Relaxed structures: R-3m CdCl2(0001) on Fm-3m CeO2(111)

1 cell of CdCl2(0001) on 1 of CeO2(111), with [11-20] along [10-1]; the film is strained by −0.2% and −0.2% in the plane and +0.4% along its normal. The learned potential PET-MAD placed the film on the substrate, for up to three pairs of terminations. DFT then relaxed up to 6 Å on each side of the interface, with the rest of the substrate held and the rest of the film rigid, and the same atoms of each slab alone.

The interface (4 Cd, 6 Ce, 8 Cl and 12 O atoms), relaxed in r2SCAN+rVV10:
30
Lattice="3.8341 0 0 -1.917 3.3204 0 0 0 53.76" pbc="T T F"
O 0.004 0.002 6.909
Ce 1.919 1.106 7.664
O 0.002 2.215 8.463
O 1.918 1.107 9.984
Ce -0.002 2.216 10.78
O 0 0 11.554
O 0 2.214 13.116
Ce 0 0 13.899
O 1.917 1.107 14.682
O 0 0 16.247
Ce 1.917 1.107 17.03
O 0 2.214 17.812
O 1.917 1.107 19.378
Ce 0 2.214 20.16
O 0 0.001 20.955
O -0.001 2.214 22.479
Ce -0.001 0.001 23.268
O 1.916 1.108 24.029
Cl -0.002 0.005 26.539
Cd 1.915 1.112 27.953
Cl -0.002 2.219 29.391
Cl 1.914 1.119 32.324
Cd -0.003 2.226 33.77
Cl -0.003 0.012 35.216
Cl -0.003 2.226 38.142
Cd -0.003 0.012 39.588
Cl 1.914 1.119 41.034
Cl 3.825 0.008 44.001
Cd 1.91 1.116 45.439
Cl -0.008 2.221 46.884

The strained slab of R-3m CdCl2(0001) alone (4 Cd and 8 Cl atoms), relaxed in r2SCAN+rVV10:
12
Lattice="3.8341 0 0 -1.917 3.3204 0 0 0 33.6" pbc="T T F"
Cl -0.007 0.012 6.596
Cd 1.911 1.12 8.04
Cl -0.005 2.226 9.48
Cl 1.917 1.123 12.445
Cd 0 2.229 13.891
Cl 0 0.016 15.337
Cl 0 2.229 18.263
Cd 0 0.016 19.709
Cl 1.917 1.123 21.154
Cl -0.006 0.011 24.121
Cd 1.913 1.119 25.56
Cl -0.005 2.225 27.004
